Relaxed surfaces of Sb4SeTe2S3 (Pmc21)

Miller indices refer to the conventional cell with roughly a = 4.0 Å, b = 11.7 Å, c = 11.8 Å. A slab's termination, or an adsorbate's site, needn't be the most stable one. Unless it was free, the lattice is the bulk crystal's, which may come from another functional.

A (010) slab (6 S, 8 Sb, 2 Se and 4 Te atoms), relaxed in r2SCAN+rVV10:
20
Lattice="4.0129 0 0 0 11.8621 0 0 0 30.5142" pbc="T T F"
S 2.006 4.877 6.974
Sb 0 5.767 8.229
Se 0 3.769 9.914
Te 2.006 7.154 10.872
Sb 2.006 4.469 11.764
S 0 1.761 12.816
Sb 0 8.039 13.012
Te 0 5.433 13.99
Sb 2.006 0.89 14.151
S 2.006 8.72 14.81
S 2.006 2.789 15.704
Sb 2.006 6.821 16.363
Te 0 11.364 16.524
Sb 0 2.108 17.502
S 0 7.692 17.698
Sb 2.006 10.4 18.75
Te 2.006 1.223 19.642
Se 0 9.7 20.6
Sb 0 11.698 22.286
S 2.006 10.808 23.541

A (010) slab with H added as an adsorbate (1 H, 12 S, 16 Sb, 4 Se and 8 Te atoms, net moment 0.6 μB), relaxed in r2SCAN+rVV10 with the first 20 atoms held:
41
Lattice="8.0258 0 0 0 11.8621 0 0 0 30.5142" pbc="T T F"
S 2.006 4.877 5.724
S 6.019 4.877 5.724
Sb 0 5.767 6.979
Sb 4.013 5.767 6.979
Se 0 3.769 8.664
Se 4.013 3.769 8.664
Te 2.006 7.154 9.622
Te 6.019 7.154 9.622
Sb 2.006 4.469 10.514
Sb 6.019 4.469 10.514
S 0 1.761 11.566
S 4.013 1.761 11.566
Sb 0 8.039 11.762
Sb 4.013 8.039 11.762
Te 0 5.433 12.74
Te 4.013 5.433 12.74
Sb 2.006 0.89 12.901
Sb 6.019 0.89 12.901
S 2.006 8.72 13.56
S 6.019 8.72 13.56
S 2.02 2.769 14.542
S 5.997 2.772 14.495
Sb 2.006 6.831 15.125
Sb 6.021 6.824 15.119
Te 4.018 11.298 15.31
Te 8.025 11.308 15.323
Sb 4.024 2.102 16.158
Sb 0.039 2.038 16.361
S 4.019 7.699 16.46
S 8.022 7.697 16.461
Sb 6.018 10.329 17.427
Sb 2.008 10.344 17.471
Te 2.032 1.176 18.41
Te 6.022 1.12 18.522
Se 0.002 9.641 19.356
Se 3.99 9.644 19.36
Sb 7.838 11.759 20.794
Sb 4.086 11.696 20.914
S 6.021 10.933 22.244
S 2.113 10.672 22.273
H 2.076 11.719 23.12

A (010) slab with H added as an adsorbate (1 H, 12 S, 16 Sb, 4 Se and 8 Te atoms), relaxed in r2SCAN+rVV10 with the first 20 atoms held:
41
Lattice="8.0258 0 0 0 11.8621 0 0 0 30.5142" pbc="T T F"
S 2.006 4.877 5.724
S 6.019 4.877 5.724
Sb 0 5.767 6.979
Sb 4.013 5.767 6.979
Se 0 3.769 8.664
Se 4.013 3.769 8.664
Te 2.006 7.154 9.622
Te 6.019 7.154 9.622
Sb 2.006 4.469 10.514
Sb 6.019 4.469 10.514
S 0 1.761 11.566
S 4.013 1.761 11.566
Sb 0 8.039 11.762
Sb 4.013 8.039 11.762
Te 0 5.433 12.74
Te 4.013 5.433 12.74
Sb 2.006 0.89 12.901
Sb 6.019 0.89 12.901
S 2.006 8.72 13.56
S 6.019 8.72 13.56
S 2.082 2.717 14.565
S 5.961 2.714 14.561
Sb 2 6.812 15.107
Sb 6.027 6.804 15.1
Te 3.887 11.202 15.343
Te 0.017 11.309 15.36
Sb 4.006 2.082 16.183
S 4.014 7.68 16.449
Sb 8.021 1.977 16.549
S 0.008 7.65 16.452
Sb 5.866 10.396 17.224
Sb 2.033 10.353 17.677
Te 6.025 1.035 18.504
Te 2.024 1.167 18.554
Se 4.012 9.673 19.429
Se 0.056 9.537 19.702
H 1.167 8.909 20.433
Sb 4.019 11.63 21.213
Sb 0.02 11.629 21.36
S 2.065 10.793 22.534
S 5.983 10.754 22.477

A (010) slab with H added as an adsorbate (1 H, 12 S, 16 Sb, 4 Se and 8 Te atoms, net moment 1 μB), relaxed in r2SCAN+rVV10 with the first 20 atoms held:
41
Lattice="8.0258 0 0 0 11.8621 0 0 0 30.5142" pbc="T T F"
S 2.006 4.877 5.724
S 6.019 4.877 5.724
Sb 0 5.767 6.979
Sb 4.013 5.767 6.979
Se 0 3.769 8.664
Se 4.013 3.769 8.664
Te 2.006 7.154 9.622
Te 6.019 7.154 9.622
Sb 2.006 4.469 10.514
Sb 6.019 4.469 10.514
S 0 1.761 11.566
S 4.013 1.761 11.566
Sb 0 8.039 11.762
Sb 4.013 8.039 11.762
Te 0 5.433 12.74
Te 4.013 5.433 12.74
Sb 2.006 0.89 12.901
Sb 6.019 0.89 12.901
S 2.006 8.72 13.56
S 6.019 8.72 13.56
S 2.007 2.815 14.435
S 6.02 2.8 14.384
Sb 2.005 6.809 15.104
Sb 6.02 6.773 15.073
Te 0.041 11.427 15.381
Te 3.975 11.43 15.381
Sb 0.033 2.226 16.288
Sb 3.987 2.231 16.289
S 4.056 7.633 16.425
S 7.979 7.632 16.426
H 2.022 9.102 16.957
Sb 6.024 10.501 17.492
Sb 2.011 10.697 17.628
Te 6.025 1.326 18.387
Te 2.011 1.839 18.504
Se 0.051 9.86 19.361
Se 3.978 9.86 19.363
Sb 0.028 0.095 20.945
Sb 4 0.096 20.946
S 6.028 11.137 22.204
S 2.014 11.166 22.272

A (010) slab with H added as an adsorbate (1 H, 12 S, 16 Sb, 4 Se and 8 Te atoms), relaxed in r2SCAN+rVV10 with the first 20 atoms held:
41
Lattice="8.0258 0 0 0 11.8621 0 0 0 30.5142" pbc="T T F"
S 2.006 4.877 5.724
S 6.019 4.877 5.724
Sb 0 5.767 6.979
Sb 4.013 5.767 6.979
Se 0 3.769 8.664
Se 4.013 3.769 8.664
Te 2.006 7.154 9.622
Te 6.019 7.154 9.622
Sb 2.006 4.469 10.514
Sb 6.019 4.469 10.514
S 0 1.761 11.566
S 4.013 1.761 11.566
Sb 0 8.039 11.762
Sb 4.013 8.039 11.762
Te 0 5.433 12.74
Te 4.013 5.433 12.74
Sb 2.006 0.89 12.901
Sb 6.019 0.89 12.901
S 2.006 8.72 13.56
S 6.019 8.72 13.56
S 6.056 2.83 14.438
S 1.981 2.84 14.516
Sb 2.004 6.842 15.13
Sb 6.018 6.834 15.124
Te 4.011 11.374 15.327
Te 7.965 11.376 15.334
Sb 8.022 2.2 16.022
Sb 3.954 2.085 16.308
S 8.019 7.718 16.448
S 4.022 7.705 16.453
Sb 1.943 10.447 17.5
Sb 5.943 10.348 17.707
Te 2.029 1.23 18.483
H 7.62 1.187 18.624
Te 5.901 1.166 18.77
Se 3.958 9.593 19.408
Se 8.017 9.649 19.388
Sb 0.001 11.447 21.325
Sb 3.992 11.412 21.322
S 1.969 10.403 22.405
S 6.024 10.466 22.422

A (010) slab (12 S, 16 Sb, 4 Se and 8 Te atoms), relaxed in HSE06+D4 with the first 20 atoms held:
40
Lattice="8.0258 0 0 0 11.8621 0 0 0 30.5142" pbc="T T F"
S 2.006 4.877 5.724
S 6.019 4.877 5.724
Sb 0 5.767 6.979
Sb 4.013 5.767 6.979
Se 0 3.769 8.664
Se 4.013 3.769 8.664
Te 2.006 7.154 9.622
Te 6.019 7.154 9.622
Sb 2.006 4.469 10.514
Sb 6.019 4.469 10.514
S 0 1.761 11.566
S 4.013 1.761 11.566
Sb 0 8.039 11.762
Sb 4.013 8.039 11.762
Te 0 5.433 12.74
Te 4.013 5.433 12.74
Sb 2.006 0.89 12.901
Sb 6.019 0.89 12.901
S 2.006 8.72 13.56
S 6.019 8.72 13.56
S 2.006 2.784 14.43
S 6.019 2.784 14.43
Sb 2.006 6.803 15.058
Sb 6.019 6.803 15.058
Te 0 11.35 15.157
Te 4.013 11.35 15.157
Sb 0 2.06 16.173
Sb 4.013 2.06 16.173
S 0 7.661 16.371
S 4.013 7.661 16.371
Sb 2.006 10.335 17.335
Sb 6.019 10.335 17.335
Te 2.006 1.121 18.257
Te 6.019 1.121 18.257
Se 0 9.65 19.142
Se 4.013 9.65 19.142
Sb 0 11.66 20.793
Sb 4.013 11.66 20.793
S 2.006 10.774 22.019
S 6.019 10.774 22.019

A (010) slab with H added as an adsorbate (1 H, 12 S, 16 Sb, 4 Se and 8 Te atoms, net moment 1 μB), relaxed in HSE06+D4 with the first 20 atoms held:
41
Lattice="8.0258 0 0 0 11.8621 0 0 0 30.5142" pbc="T T F"
S 2.006 4.877 5.724
S 6.019 4.877 5.724
Sb 0 5.767 6.979
Sb 4.013 5.767 6.979
Se 0 3.769 8.664
Se 4.013 3.769 8.664
Te 2.006 7.154 9.622
Te 6.019 7.154 9.622
Sb 2.006 4.469 10.514
Sb 6.019 4.469 10.514
S 0 1.761 11.566
S 4.013 1.761 11.566
Sb 0 8.039 11.762
Sb 4.013 8.039 11.762
Te 0 5.433 12.74
Te 4.013 5.433 12.74
Sb 2.006 0.89 12.901
Sb 6.019 0.89 12.901
S 2.006 8.72 13.56
S 6.019 8.72 13.56
S 2.035 2.748 14.527
S 5.978 2.756 14.478
Sb 2.003 6.817 15.074
Sb 6.019 6.808 15.066
Te 0.006 11.281 15.202
Te 4.018 11.271 15.192
Sb 4.027 2.052 16.048
Sb 0.056 1.935 16.355
S 4.015 7.682 16.382
S 8.016 7.679 16.387
Sb 6.031 10.222 17.234
Sb 2.019 10.242 17.304
Te 2.045 1.03 18.306
Te 6.024 0.973 18.394
Se 3.997 9.538 19.135
Se 8.024 9.538 19.138
Sb 7.821 11.633 20.587
Sb 4.071 11.538 20.741
S 6.022 10.757 22.015
S 2.165 10.478 22.058
H 2.126 11.483 22.951
